Relaxed structures: amorphous SiO2/HfO2 with an oxide layer of 75% In and 25% Zr

Each slab has the added oxide between SiO2 below and HfO2 above. Learned potentials melted, quenched and relaxed it. DFT then relaxed only its middle, for up to 12 steps.

A slab (Hf24In6O109Si24Zr2), relaxed in r2SCAN:
165
Lattice="10.5 0 0 0 10.5 0 0 0 29" pbc="T T F"
O 3.771 7.743 5.221
O 9.585 5.311 5.325
O 9.465 2.635 5.448
O 9.933 0.17 5.499
O 1.26 6.575 5.498
O 5.697 9.625 5.502
O 1.648 9.165 5.599
O 7.476 1.032 5.862
Si 2.315 7.725 5.917
O 9.752 8.157 5.878
O 6.062 6.858 5.992
Si 5.131 8.196 6.008
Si 10.224 6.617 6.063
Si 9.016 1.282 6.215
O 4.958 1.707 6.198
Si 0.182 9.459 6.215
Si 6.038 0.501 6.324
Si 9.757 3.975 6.253
O 5.662 4.224 6.567
O 0.708 3.971 6.97
Si 4.71 3.021 7.136
O 3.136 3.356 7.164
Si 5.891 5.716 7.166
O 8.655 4.036 7.441
O 2.402 7.455 7.527
O 9.818 6.382 7.634
O 4.741 8.423 7.579
O 9.345 1.273 7.836
O 0.458 9.829 7.791
O 6.136 0.165 7.884
Si 1.774 3.389 8.035
O 4.539 5.926 8.058
O 7.151 5.95 8.155
Si 8.667 5.42 8.275
Si 3.788 7.325 8.334
O 1.317 1.88 8.466
Si 0.189 0.711 8.625
O 5.104 2.772 8.681
O 1.984 4.342 9.309
Si 6.324 10.114 9.356
O 7.475 8.985 9.607
O 8.958 5.133 9.824
O 3.465 7.78 9.837
O 9.997 0.475 10.063
O 6.986 1.061 10.074
O 4.979 9.802 10.096
Si 5.63 2.465 10.181
O 2.377 10.325 10.306
Si 3.534 9.223 10.615
Si 8.591 0.796 10.814
Si 1.83 4.588 10.935
O 6.207 3.741 10.987
O 4.569 1.778 11.077
O 0.653 5.72 11.137
Si 9.548 5.717 11.211
Si 7.884 8.5 11.157
O 8.948 7.266 11.31
O 8.753 2.262 11.381
In 2.591 1.499 11.501
O 1.433 3.14 11.56
O 3.162 5.216 11.578
O 8.378 9.972 11.731
O 6.483 8.078 11.829
O 3.525 8.982 12.197
O 9.213 4.638 12.407
Si 6.14 4.145 12.596
O 6.589 5.675 12.678
Si 8.79 3.102 12.762
Si 6.41 7.196 13.2
O 7.256 3.198 13.306
O 3.408 1.01 13.404
O 4.79 3.893 13.493
In 3.199 5.867 13.494
O 0.841 0.131 13.833
O 9.619 2.171 13.767
O 4.933 7.203 13.927
Zr 2.552 9.553 13.851
O 1.996 7.584 14.013
O 7.542 7.827 14.134
Si 10.079 0.81 14.607
Zr 4.527 2.13 14.603
O 1.691 4.834 14.63
O 9.018 10.147 14.949
O 3.655 9.556 15.494
O 6.068 1.527 15.59
In 1.285 6.647 15.731
Hf 4.886 7.997 15.896
Hf 8.227 8.509 15.916
O 0.034 1.589 15.986
O 3.185 2.321 16.029
In 1.346 3.346 16.007
O 3.425 6.551 16.216
O 6.545 6.823 16.247
O 9.837 7.127 16.167
O 6.379 9.444 16.403
Hf 6.732 0.795 17.334
O 1.356 5.026 17.487
O 8.614 10.146 17.563
O 1.272 10.285 17.786
In 2.985 1.06 17.852
O 8.277 2.128 17.906
O 1.26 2.426 17.954
O 1.467 7.519 17.983
O 4.758 7.739 17.989
O 8.216 7.717 17.98
Hf 10.13 0.996 18.087
O 4.998 1.746 18.119
Hf 6.567 6.391 18.146
In 9.962 6.334 18.196
O 5.065 5.026 18.334
O 7.979 5.028 18.292
Hf 3.139 6.28 18.279
O 6.522 10.116 19.197
O 3.259 10.03 19.304
Hf 4.717 3.343 19.434
Hf 8.419 3.465 19.433
Hf 1.363 8.964 19.38
Hf 8.379 9.051 19.448
Hf 1.299 3.718 19.488
O 2.984 4.777 19.606
O 10.117 4.775 19.589
Hf 4.894 8.976 19.584
O 10.093 10.137 19.655
O 3.024 2.277 19.918
O 10.081 2.254 19.877
O 10.059 7.652 19.908
O 6.579 2.755 19.985
O 6.549 7.533 19.953
O 3.114 7.559 19.961
O 1.319 3.505 21.584
O 4.825 3.504 21.578
O 8.323 3.505 21.581
O 1.324 8.756 21.594
O 4.826 8.757 21.594
O 8.327 8.759 21.596
O 1.323 0.978 21.782
O 4.824 0.977 21.781
O 8.324 0.978 21.789
O 1.325 6.23 21.782
O 4.825 6.23 21.777
O 8.324 6.233 21.783
Hf 3.074 2.094 22.064
Hf 6.573 2.093 22.066
Hf 10.073 2.096 22.07
Hf 3.075 7.347 22.075
Hf 6.574 7.348 22.074
Hf 10.075 7.348 22.076
Hf 1.323 4.759 23.168
Hf 4.824 4.757 23.163
Hf 8.322 4.757 23.166
Hf 1.323 10.012 23.177
Hf 4.823 10.011 23.178
Hf 8.324 10.01 23.181
O 3.075 3.466 23.534
O 6.572 3.463 23.535
O 10.07 3.465 23.541
O 3.074 8.718 23.548
O 3.073 0.661 23.599
O 6.57 0.659 23.602
O 10.075 0.66 23.603
O 3.075 5.906 23.596
O 6.571 5.904 23.596
O 10.073 5.906 23.596
O 6.575 8.715 23.55
O 10.076 8.717 23.552

A slab (Hf24In6O109Si24Zr2), relaxed in r2SCAN:
165
Lattice="10.5 0 0 0 10.5 0 0 0 29" pbc="T T F"
O 0.125 0.099 5.17
O 0.422 7.996 5.228
O 2.744 9.601 5.377
O 8.546 9.056 5.474
O 8.246 1.367 5.595
Si 1.164 9.407 5.636
O 8.871 6.288 5.737
O 7.656 3.997 5.779
Si 9.131 0.048 5.877
Si 9.46 7.758 5.957
O 4.395 0.877 6.327
O 6.388 6.367 6.314
O 4.925 8.612 6.392
Si 7.702 5.45 6.513
Si 7.792 2.586 6.584
Si 3.871 9.848 6.562
O 3.899 6.18 7.034
O 3.931 3.467 7.138
Si 5.206 7.167 7.075
O 6.352 2.299 7.238
O 1.158 9.436 7.247
Si 4.771 2.083 7.37
O 9.299 10.493 7.506
O 9.624 7.905 7.593
O 8.867 2.793 7.795
Si 3.706 4.853 7.97
O 7.91 5.144 8.119
Si 10.282 9.322 8.054
O 3.472 9.816 8.15
O 5.641 7.363 8.64
O 2.251 5.004 8.669
O 4.45 1.598 8.883
Si 8.786 3.986 8.906
O 10.254 4.543 9.14
O 4.757 5.024 9.239
Si 3.634 0.31 9.396
O 0.025 9.456 9.621
Si 1.131 5.015 9.825
O 2.121 0.676 9.89
Si 5.256 6.432 9.92
O 8.152 3.447 10.287
O 0.903 6.411 10.578
O 4.363 9.959 10.561
Si 1.143 10.091 10.583
O 4.085 7.248 10.707
O 1.533 3.904 10.94
O 6.427 6.157 11.011
O 2.049 8.88 11.181
Si 3.681 8.687 11.323
O 0.308 0.272 11.781
Si 8.316 3.179 11.874
O 7.689 1.742 12.284
O 9.877 3.248 12.328
Si 0.991 3.508 12.394
Si 7.215 5.923 12.413
In 0.288 6.809 12.425
O 8.639 6.705 12.451
O 7.46 4.33 12.636
O 7.63 9.516 12.778
O 1.954 2.39 12.944
O 3.992 8.796 12.877
Si 7.791 0.492 13.302
O 10.301 8.629 13.302
Si 0.162 10.208 13.276
O 1.057 4.859 13.412
O 6.398 6.543 13.709
O 9.395 0.599 13.916
O 1.938 7.094 14.035
In 8.326 8.111 14.167
O 1.487 10.391 14.183
O 3.501 4.743 14.517
O 6.854 0.684 14.617
Si 2.124 5.539 14.553
Zr 3.234 8.866 14.688
In 2.249 1.763 14.799
O 4.198 0.235 15.098
O 9.478 6.206 15.102
Si 5.93 6.881 15.281
O 4.433 7.473 15.362
O 0.327 2.399 15.582
Si 5.612 0.794 15.666
O 6.935 8.081 15.743
O 9.413 9.259 15.816
In 0.235 7.604 15.934
In 9.946 4.284 16.052
O 1.464 5.518 16.068
Zr 9.626 0.787 16.169
O 5.662 2.336 16.177
In 4.526 4.054 16.162
O 6.11 5.526 16.177
O 1.895 8.86 16.258
O 8.422 2.368 16.47
O 2.927 2.517 16.515
O 6.084 0.131 17.107
O 0.524 0.54 17.726
O 8.87 4.608 17.819
Hf 7.079 2.045 17.942
O 8.428 0.28 17.959
O 3.605 4.458 17.989
O 0.604 7.334 18.002
O 8.444 7.408 18.003
Hf 7.143 8.993 18.047
O 3.059 0.298 18.112
O 0.863 3.897 18.069
O 5.909 7.385 18.06
Hf 1.883 2.1 18.211
O 6.275 3.886 18.214
O 3.125 7.412 18.151
Hf 7.113 5.73 18.281
Hf 1.897 9.1 18.285
Hf 1.909 5.691 18.384
O 5.569 1.917 19.424
Hf 9.803 3.958 19.533
O 5.641 9.326 19.481
Hf 4.378 0.356 19.6
Hf 9.703 0.441 19.551
Hf 4.676 3.914 19.59
Hf 4.527 7.415 19.564
Hf 9.705 7.41 19.566
O 0.35 2.111 19.747
O 8.303 2.264 19.747
O 0.354 9.233 19.651
O 0.41 5.68 19.839
O 5.664 5.685 19.837
O 3.081 2.292 19.894
O 8.29 9.142 19.947
O 8.332 5.691 20.026
O 3.096 9.121 20.046
O 3.103 5.675 20.063
O 4.198 0.434 21.652
O 9.451 0.435 21.664
O 4.199 3.941 21.657
O 9.45 3.938 21.665
O 4.198 7.434 21.654
O 9.451 7.432 21.664
O 1.671 0.434 21.85
O 1.669 3.938 21.844
O 6.923 0.435 21.854
O 6.924 3.936 21.854
O 1.668 7.431 21.85
O 6.922 7.436 21.856
Hf 2.788 2.187 22.132
Hf 8.041 2.185 22.144
Hf 2.789 5.685 22.137
Hf 8.04 5.687 22.148
Hf 2.786 9.183 22.134
Hf 8.038 9.186 22.146
Hf 0.206 0.433 23.245
Hf 5.449 0.434 23.238
Hf 0.206 3.934 23.245
Hf 5.452 3.936 23.241
Hf 0.204 7.433 23.248
Hf 5.448 7.435 23.242
O 4.156 2.186 23.606
O 9.41 2.185 23.619
O 4.154 5.694 23.615
O 9.408 5.691 23.624
O 4.155 9.187 23.607
O 9.411 9.187 23.617
O 1.353 2.187 23.661
O 6.597 2.185 23.666
O 1.353 5.68 23.668
O 6.596 5.684 23.67
O 1.354 9.182 23.667
O 6.597 9.186 23.67

A slab (Hf24In6O109Si24Zr2), relaxed in r2SCAN:
165
Lattice="10.5 0 0 0 10.5 0 0 0 29" pbc="T T F"
O 7.008 1.477 5.225
O 7.602 4.289 5.258
O 7.91 9.407 5.31
O 3.692 1.853 5.425
O 3.615 4.779 5.526
O 8.846 6.849 5.483
O 2.352 7.379 5.601
O 5.194 10.15 5.629
O 0.074 8.82 5.834
O 2.514 9.981 5.927
Si 6.789 10.482 5.87
Si 7.038 2.917 5.995
Si 9.007 8.393 6.036
Si 7.943 5.652 6.13
Si 3.836 0.393 6.179
Si 3.943 3.288 6.18
Si 2.973 6.073 6.348
Si 1.629 8.667 6.322
O 6.534 6.389 6.443
O 5.534 3.272 6.536
O 1.665 5.462 7.099
O 8.116 2.613 7.161
O 2.869 3.189 7.409
O 4.109 6.675 7.354
O 8.678 5.124 7.494
O 6.96 10.434 7.49
O 8.649 8.45 7.635
O 0.127 3.354 7.713
O 3.984 0.674 7.785
Si 5.672 6.67 7.774
Si 1.584 4.051 7.877
O 1.655 8.47 7.948
Si 9.042 3.619 8.009
Si 7.398 9.168 8.41
O 6.181 8.06 8.47
O 5.913 5.393 8.742
Si 3.781 0.728 9.406
O 1.205 4.42 9.517
Si 1.709 8.901 9.477
O 9.029 3.417 9.611
O 0.229 9.564 9.646
O 8.028 9.621 9.832
O 2.983 9.857 9.786
O 2.826 1.885 10.023
O 5.254 0.928 10.115
Si 6.097 5.071 10.343
Si 10.36 3.814 10.438
O 1.871 7.61 10.359
O 5.869 3.492 10.513
Si 9.44 9.205 10.548
O 7.537 5.614 10.835
O 9.297 7.627 10.91
O 9.989 5.225 11.222
In 1.518 5.906 11.184
Si 5.689 2.036 11.277
O 5.059 5.897 11.287
O 0.504 2.806 11.452
Si 8.737 6.301 11.666
O 2.948 4.487 11.759
Zr 2.469 2.375 11.943
O 9.785 10.039 11.879
O 7.039 1.768 12.104
O 4.412 2.097 12.288
Si 4.012 5.557 12.467
O 3.127 6.952 12.67
O 1.541 0.582 13.146
Si 0.29 9.99 13.139
O 8.505 6.509 13.213
O 0.935 8.477 13.287
O 1.046 5.766 13.377
Si 1.83 7.167 13.692
In 7.721 2.553 13.842
O 9.515 3.438 13.935
O 4.531 5.036 13.867
O 2.433 2.979 14.046
O 6.871 9.839 14.246
O 9.728 10.412 14.282
Hf 0.63 4.062 14.736
O 3.997 10.092 14.711
Hf 2.419 1.038 15.089
Si 8.318 10.201 15.071
O 6.193 3.204 15.154
O 2.353 7.263 15.178
Si 5.533 9.796 15.172
In 8.58 6.79 15.292
Hf 3.945 3.902 15.423
O 7.974 1.251 15.537
O 10.22 5.566 15.718
O 8.62 8.846 15.932
O 3.958 1.984 16.006
O 0.897 2.152 15.96
O 5.276 8.415 15.986
O 1.614 9.912 16.031
O 2.251 4.638 16.152
O 6.989 5.956 16.225
Hf 3.167 8.564 16.382
O 5.96 0.153 16.53
Zr 6.245 2.15 16.79
O 4.933 4.093 17.376
In 0.788 5.664 17.529
O 9.509 0.398 17.649
In 0.192 9.151 17.572
O 3.76 10.113 17.689
Hf 5.962 5.887 17.812
O 9.797 7.236 17.787
O 4.348 7.257 17.782
Hf 0.472 1.894 17.906
O 1.914 7.883 17.948
O 10.201 3.779 17.962
Hf 5.59 9.201 18.118
O 7.533 2.524 18.307
O 6.862 7.71 18.539
O 2.273 2.3 18.63
O 1.238 0.074 18.877
O 7.422 5.32 19.054
O 2.135 5.42 19.074
O 6.663 10.498 19.065
In 3.565 3.817 19.23
Hf 8.736 3.828 19.338
Hf 8.508 0.373 19.383
Hf 3.114 0.49 19.369
Hf 3.181 7.102 19.411
Hf 8.599 7.134 19.378
O 4.622 5.641 19.823
O 9.382 9.052 19.795
O 4.479 1.987 19.855
O 9.712 2.011 19.858
O 9.781 5.556 19.932
O 4.299 9.026 19.852
O 3.26 0.302 21.514
O 8.51 0.285 21.514
O 3.261 3.796 21.508
O 8.51 3.786 21.508
O 3.26 7.305 21.511
O 8.51 7.289 21.512
O 0.54 0.296 21.71
O 5.79 0.294 21.707
O 0.539 3.793 21.71
O 5.789 3.793 21.704
O 0.538 7.298 21.711
O 5.789 7.297 21.706
Hf 4.674 2.044 21.993
Hf 9.925 2.043 21.995
Hf 4.678 5.545 21.989
Hf 9.928 5.542 21.995
Hf 4.673 9.046 21.996
Hf 9.924 9.045 21.998
Hf 2.01 0.298 23.101
Hf 7.259 0.288 23.098
Hf 2.015 3.796 23.096
Hf 7.262 3.788 23.094
Hf 2.012 7.299 23.098
Hf 7.261 7.289 23.097
O 0.865 2.048 23.526
O 6.113 2.042 23.521
O 8.555 2.037 23.466
O 3.308 2.051 23.47
O 0.87 5.548 23.521
O 3.311 5.548 23.462
O 6.117 5.542 23.518
O 8.559 5.533 23.467
O 3.306 9.05 23.471
O 6.112 9.041 23.524
O 8.555 9.034 23.472
O 0.863 9.05 23.527

A slab (Hf24In6O109Si24Zr2), relaxed in r2SCAN:
165
Lattice="10.5 0 0 0 10.5 0 0 0 29" pbc="T T F"
O 9.705 2.914 5.248
O 0.666 5.363 5.166
O 2.442 7.147 5.536
O 4.953 0.424 5.607
O 10.183 0.298 5.675
O 7.594 1.298 5.686
O 0.193 8.203 5.773
O 2.316 9.972 5.773
Si 9.18 1.547 6.025
Si 10.303 4.247 5.982
O 4.221 5.457 6.014
Si 0.956 6.766 5.99
O 5.508 2.968 6.142
O 4.506 8.368 6.235
Si 0.749 9.684 6.238
Si 6.073 1.426 6.289
O 6.653 5.391 6.28
Si 3.874 9.891 6.31
O 9.153 5.271 6.441
Si 3.725 6.947 6.472
Si 5.353 4.503 6.659
O 0.578 3.699 7.303
Si 7.882 5.614 7.285
O 9.308 1.839 7.623
O 0.909 6.389 7.589
O 6.154 0.969 7.855
O 7.91 7.113 7.936
O 0.769 9.697 7.872
O 3.804 10.355 7.874
O 3.369 6.848 8.068
O 5.13 4.514 8.28
Si 10.492 2.656 8.399
O 7.689 4.542 8.506
Si 4.909 0.551 8.823
O 1.204 1.643 8.777
Si 2.011 6.292 8.774
Si 0.879 0.096 9.198
Si 6.324 4.7 9.377
O 2.149 4.853 9.533
O 4.426 1.885 9.636
Si 7.666 7.238 9.557
O 9.887 3.296 9.731
O 9.892 10.446 9.834
O 7.232 8.721 9.885
O 6.463 6.202 9.984
O 1.653 7.32 9.966
O 5.183 10.068 10.047
O 1.968 10.184 10.286
O 8.991 7.024 10.476
O 6.149 3.616 10.553
Si 6.491 9.725 10.891
O 7.532 0.48 11.03
Si 4.843 2.658 10.99
Si 2.309 4.462 11.111
Si 9.138 0.202 11.225
Si 10.033 3.148 11.344
O 3.672 3.68 11.403
Si 1.879 7.304 11.565
O 1.068 3.6 11.658
O 9.738 1.597 11.807
Si 9.367 7.663 11.928
Si 2.33 10.126 11.879
O 2.511 5.845 11.994
O 8.941 4.04 12.082
O 2.79 8.53 12.053
O 9.139 9.283 12.057
O 3.363 0.777 12.236
O 0.41 7.318 12.238
O 5.526 2.068 12.349
O 6.047 9.123 12.296
In 7.336 3.049 12.786
O 0.994 10.315 12.764
O 8.52 6.971 13.107
O 6.501 4.726 13.691
O 5.256 7.042 13.719
Si 5.484 8.662 13.757
In 4.416 1.131 13.987
O 7.702 1.419 13.97
O 4.296 9.572 14.279
In 4.442 5.096 14.379
O 3.673 3.123 14.518
Zr 7.249 6.434 14.498
O 0.54 4.075 14.577
In 0.645 9.8 14.637
O 6.848 8.752 14.742
O 0.926 7.802 14.919
Zr 0.468 6.011 15.318
Hf 7.545 0.241 15.412
Hf 1.883 3.051 15.466
O 1.965 0.868 15.638
O 2.559 5.293 15.772
O 8.892 6.004 15.838
O 9.544 10.387 15.785
O 5.646 0.842 15.87
O 5.756 5.739 15.895
O 8.015 1.429 17.223
O 1.315 3.527 17.314
O 0.504 6.057 17.443
Hf 2.233 10.39 17.445
O 7.571 4.053 17.528
O 0.606 9.073 17.509
O 3.889 9.105 17.495
O 4.136 3.845 17.551
O 7.55 9.459 17.608
Hf 5.789 5.097 17.703
In 5.51 10.49 17.754
Hf 9.454 0.14 17.906
Hf 2.479 5.21 17.892
Hf 8.969 5.509 17.887
O 0.788 1.008 18.21
O 7.155 6.543 18.208
O 3.514 1.139 18.302
O 4.301 6.329 18.272
Hf 7.639 2.595 18.969
O 5.939 1.504 19.132
Hf 0.565 7.914 19.126
Hf 4.227 2.719 19.211
In 0.5 2.777 19.169
Hf 3.854 8.034 19.187
Hf 7.634 8.22 19.157
O 2.166 6.743 19.282
O 9.316 6.927 19.272
O 9.353 4.157 19.446
O 9.202 1.513 19.458
O 2.415 3.917 19.61
O 5.854 4.038 19.615
O 5.728 9.01 19.582
O 2.252 9.306 19.598
O 9.362 9.361 19.59
O 0.562 2.884 21.285
O 4.065 2.881 21.28
O 7.563 2.885 21.279
O 0.571 8.135 21.267
O 4.065 8.133 21.278
O 7.564 8.135 21.27
O 0.568 0.164 21.464
O 4.069 0.16 21.476
O 7.566 0.163 21.471
O 0.57 5.409 21.469
O 4.067 5.409 21.47
O 7.568 5.413 21.468
Hf 9.317 9.55 21.75
Hf 2.318 4.294 21.764
Hf 5.818 4.295 21.759
Hf 9.316 4.297 21.764
Hf 2.317 9.546 21.756
Hf 5.818 9.547 21.761
Hf 0.567 1.629 22.865
Hf 4.068 1.632 22.865
Hf 7.567 1.634 22.863
Hf 0.57 6.886 22.853
Hf 4.069 6.88 22.86
Hf 7.569 6.885 22.856
O 2.317 2.926 23.239
O 5.815 2.926 23.234
O 9.311 2.93 23.241
O 2.312 8.178 23.23
O 5.821 8.175 23.233
O 9.319 8.181 23.22
O 2.314 0.483 23.284
O 5.82 0.484 23.292
O 9.319 0.486 23.281
O 2.32 5.736 23.285
O 5.819 5.734 23.284
O 9.319 5.74 23.283

A slab (Hf24In6O109Si24Zr2), relaxed in r2SCAN:
165
Lattice="10.5 0 0 0 10.5 0 0 0 29" pbc="T T F"
O 9.567 7.525 5.042
O 6.724 8.22 5.021
O 1.742 6.793 5.498
O 4.538 7.1 5.542
Si 8.147 7.855 5.81
Si 0.199 6.823 6.02
Si 5.357 8.448 5.959
O 7.968 3.675 6.191
O 10.166 5.298 6.27
Si 3.17 6.574 6.27
O 4.016 9.436 6.301
O 6.979 1.038 6.483
O 5.403 3.307 6.471
O 3.407 5.007 6.522
O 8.493 9.266 6.592
O 7.877 6.436 6.655
Si 6.842 2.643 6.819
Si 8.683 5.002 6.876
O 6.141 8.973 7.316
Si 7.304 10.127 7.304
Si 4.506 4.257 7.437
O 0.11 7.643 7.422
O 3.148 7.397 7.675
Si 3.329 9.028 7.75
O 1.824 9.548 7.999
O 6.963 2.756 8.429
O 3.683 3.305 8.448
O 8.854 4.557 8.45
O 5.345 5.358 8.351
Si 0.592 8.653 8.586
O 7.638 0.006 8.83
O 9.391 1.949 9.076
O 4.172 9.455 9.065
O 10.077 9.801 9.069
Si 8.265 3.259 9.216
O 2.355 5.383 9.488
Si 9.018 0.408 9.553
O 1.258 7.835 9.833
Si 3.213 4.057 9.873
Si 6.019 4.964 9.87
O 7.289 3.952 10.358
O 6.621 6.347 10.411
Si 1.627 6.407 10.543
O 4.614 4.577 10.641
Si 4.424 9.362 10.636
O 2.337 3.149 10.872
O 0.147 5.852 10.883
O 5.881 10.167 10.897
O 8.532 0.303 11.114
O 4.497 7.905 11.167
O 7.967 8.293 11.354
O 3.394 10.315 11.539
Si 7.354 9.771 11.582
Si 7.445 6.786 11.729
O 2.419 6.317 11.948
O 10.492 3.647 12.21
O 8.53 5.699 12.185
Si 1.494 2.936 12.27
Si 10.082 5.244 12.263
O 1.386 1.317 12.425
O 5.333 2.717 12.369
In 4.326 6.47 12.609
Si 2.269 0.003 12.801
In 5.161 0.784 12.871
O 6.382 6.948 12.943
O 1.314 9.281 13.126
O 6.85 9.972 13.129
O 2.262 3.537 13.538
O 0.171 5.916 13.633
Si 5.662 3.307 13.832
O 3.407 0.327 13.969
O 7.271 3.603 13.974
O 4.902 4.763 14.169
In 0.222 8.039 14.321
O 4.476 7.844 14.363
O 8.546 8.004 14.383
Hf 6.63 8.319 14.563
O 5.342 2.009 14.826
In 1.7 4.985 14.809
O 2.099 7.041 14.951
Si 7.973 3.621 15.438
Si 3.334 7.89 15.539
O 9.157 4.708 15.592
O 6.147 9.962 15.745
O 6.549 6.785 15.904
Zr 4.206 0.555 16.032
O 8.455 2.186 15.969
O 2.915 9.328 16.116
Zr 4.992 5.417 16.204
O 3.063 4.603 16.326
In 8.661 6.599 16.252
O 10.257 8.025 16.327
O 6.664 4.088 16.407
In 7.441 0.656 16.842
O 3.389 2 16.872
O 3.993 7.186 16.879
O 4.52 10.033 17.976
O 8.818 10.184 18.019
O 5.928 1.691 18.165
Hf 2.833 3.459 18.169
O 4.919 4.662 18.165
O 1.431 7.413 18.238
O 8.525 7.395 18.157
O 1.182 2.242 18.257
O 1.157 4.712 18.268
O 8.476 4.737 18.334
O 1.408 9.957 18.317
Hf 6.773 3.544 18.423
Hf 10.22 8.553 18.359
Hf 3.017 8.688 18.377
O 8.3 2.255 18.789
Hf 10.085 3.359 18.85
O 3.337 1.917 19.625
Hf 4.887 0.56 19.653
O 3.391 7.167 19.734
Hf 1.507 0.829 19.766
Hf 1.443 6.053 19.759
Hf 8.402 6.192 19.775
Hf 8.614 0.557 19.859
Hf 4.916 5.89 19.89
O 6.533 6.951 19.854
O 10.187 7.18 20.004
O 3.082 4.607 20.147
O 10.26 1.869 20.233
O 6.543 4.346 20.247
O 3.202 9.85 20.213
O 10.172 9.804 20.235
O 6.717 10.295 20.219
O 10.172 4.654 20.337
O 1.418 0.51 21.925
O 4.93 0.511 21.922
O 8.423 0.517 21.922
O 1.427 5.759 21.917
O 4.921 5.762 21.919
O 8.422 5.765 21.916
O 1.424 3.23 22.113
O 4.923 3.232 22.109
O 8.423 3.237 22.117
O 1.421 8.482 22.114
O 4.922 8.484 22.118
O 8.422 8.487 22.113
Hf 3.173 4.348 22.4
Hf 10.174 4.349 22.4
Hf 6.672 4.351 22.399
Hf 3.172 9.596 22.405
Hf 6.672 9.602 22.407
Hf 10.172 9.602 22.406
Hf 1.422 1.763 23.508
Hf 4.924 1.765 23.504
Hf 8.422 1.764 23.508
Hf 1.421 7.01 23.503
Hf 4.921 7.011 23.506
Hf 8.421 7.015 23.501
O 3.175 0.468 23.874
O 6.676 0.47 23.882
O 10.17 0.469 23.883
O 3.173 2.91 23.93
O 6.67 2.913 23.928
O 10.174 2.912 23.931
O 3.173 5.716 23.875
O 6.671 5.719 23.874
O 10.175 5.718 23.871
O 3.169 8.158 23.933
O 6.672 8.16 23.931
O 10.17 8.159 23.93

A slab (Hf24In6O109Si24Zr2), relaxed in r2SCAN:
165
Lattice="10.5 0 0 0 10.5 0 0 0 29" pbc="T T F"
O 8.241 4.316 5.116
O 5.349 4.508 5.248
O 0.232 5.026 5.235
O 10.277 2.437 5.637
O 2.716 5.594 5.649
O 0.695 7.567 5.705
Si 9.689 3.949 5.821
Si 6.854 4.629 5.93
O 0.072 10.287 5.884
O 8.18 1.117 6.078
Si 1.188 6.043 6.053
O 2.595 9.152 6.064
Si 3.985 4.705 6.174
O 5.634 1.477 6.297
Si 9.772 1.103 6.436
O 3.477 3.138 6.412
O 6.851 6.189 6.44
Si 0.996 9.025 6.372
O 5.046 8.304 6.877
Si 7.044 1.832 6.992
Si 4.295 1.884 7.11
O 6.988 3.467 7.082
Si 3.743 9.258 7.213
O 3.729 0.395 7.427
O 9.613 4.097 7.449
O 4.532 5.652 7.424
Si 5.669 6.847 7.38
O 0.929 5.877 7.664
O 0.747 9.041 7.983
O 9.845 1.242 8.087
O 7.288 1.22 8.488
O 4.702 2.615 8.494
Si 10.188 5.199 8.487
O 3.22 8.6 8.607
O 8.946 6.193 8.771
O 6.398 7.083 8.805
Si 1.778 9.173 9.196
Si 8.721 1.095 9.252
O 1.895 0.224 9.591
O 2.995 4.277 9.558
Si 7.643 6.51 9.69
O 0.36 4.595 9.844
Si 4.06 3.096 9.87
O 8.917 10.188 9.981
O 8.873 2.301 10.342
O 7.2 5.104 10.352
Si 1.819 4.82 10.523
O 1.048 8.652 10.604
O 3.233 1.999 10.681
O 2.066 6.396 10.731
O 5.197 3.55 10.903
O 8.024 7.502 10.904
Si 2.568 0.596 11.025
O 3.579 9.978 11.525
Si 6.428 4.412 11.569
In 10.003 10.13 11.649
Si 1.313 7.432 11.713
Si 8.792 2.577 11.95
O 2.085 4.223 12.032
O 1.276 0.782 12.08
O 10.314 7.022 12.129
O 7.392 3.331 12.304
Si 8.724 7.336 12.383
O 10.054 3.352 12.507
O 5.614 5.334 12.617
O 8.783 1.084 12.66
O 8.736 8.923 12.947
In 3.912 4.376 13.032
O 2.173 7.831 12.976
In 1.285 2.618 13.228
O 8.019 6.194 13.204
O 3.615 2.304 13.296
In 3.76 9.075 13.327
O 5.517 0.275 13.521
In 7.55 10.455 13.887
Si 4.404 1.241 14.245
O 3.311 0.142 14.785
O 3.699 5.05 14.961
O 4.434 8.155 15.041
In 8.143 5.379 15.102
O 1.734 3.034 15.182
O 4.908 2.152 15.505
O 9.359 3.83 15.464
O 8.875 7.217 15.587
O 7.518 0.845 15.653
Hf 4.64 6.431 16.098
O 6.339 5.395 16.296
Hf 3.433 3.463 16.384
O 10.216 1.01 16.535
O 1.379 9.474 16.52
Hf 0.147 2.922 16.591
Zr 3.383 9.433 16.634
Zr 6.411 1.519 17.061
Si 9.326 7.49 17.076
Si 0.087 10.109 17.214
O 9.224 9.151 17.296
O 5.236 10.276 17.252
O 3.905 5.128 17.483
O 0.283 6.953 17.524
O 3.605 7.621 17.464
O 2.089 2.962 17.722
O 4.699 2.8 17.959
O 7.307 3.146 17.987
O 8.361 6.764 18.164
O 10.039 3.566 18.281
Hf 5.826 4.563 18.428
O 3.192 10.197 18.529
O 7.078 0.614 18.802
O 5.658 6.595 18.804
O 0.221 10.257 18.843
Hf 5.272 10.112 19.331
O 1.979 5.363 19.442
Hf 3.554 6.678 19.416
Hf 0.415 6.543 19.461
Hf 3.096 2.911 19.589
Hf 8.652 3.364 19.589
Hf 8.648 10.093 19.634
O 1.819 7.984 19.791
O 6.949 8.86 19.802
O 7.146 4.816 19.919
Hf 7.44 6.89 19.87
Hf 1.919 10.089 19.99
O 4.389 4.682 20.064
O 4.547 1.355 20.16
O 9.251 1.45 20.188
O 1.827 1.558 20.154
O 9.678 5.089 20.242
O 9.509 8.22 20.177
O 4.38 8.479 20.203
O 3.124 3.157 21.791
O 8.374 3.151 21.792
O 3.123 6.652 21.791
O 8.373 6.654 21.791
O 3.122 10.151 21.79
O 8.372 10.153 21.792
O 0.404 3.152 21.988
O 5.652 3.152 21.989
O 0.401 6.648 21.988
O 5.652 6.654 21.987
O 0.399 10.15 21.988
O 5.653 10.153 21.988
Hf 4.54 1.401 22.272
Hf 9.789 1.402 22.274
Hf 4.538 4.903 22.274
Hf 9.788 4.899 22.275
Hf 4.538 8.403 22.273
Hf 9.787 8.399 22.274
Hf 1.876 3.151 23.378
Hf 7.126 3.151 23.378
Hf 1.875 6.649 23.378
Hf 7.124 6.652 23.377
Hf 1.875 10.15 23.375
Hf 7.126 10.152 23.379
O 3.172 1.403 23.743
O 8.423 1.405 23.749
O 3.172 4.905 23.75
O 8.42 4.903 23.746
O 3.173 8.402 23.748
O 8.423 8.402 23.75
O 0.731 1.402 23.801
O 5.98 1.401 23.803
O 0.729 4.9 23.804
O 5.979 4.903 23.802
O 0.731 8.4 23.798
O 5.981 8.404 23.801
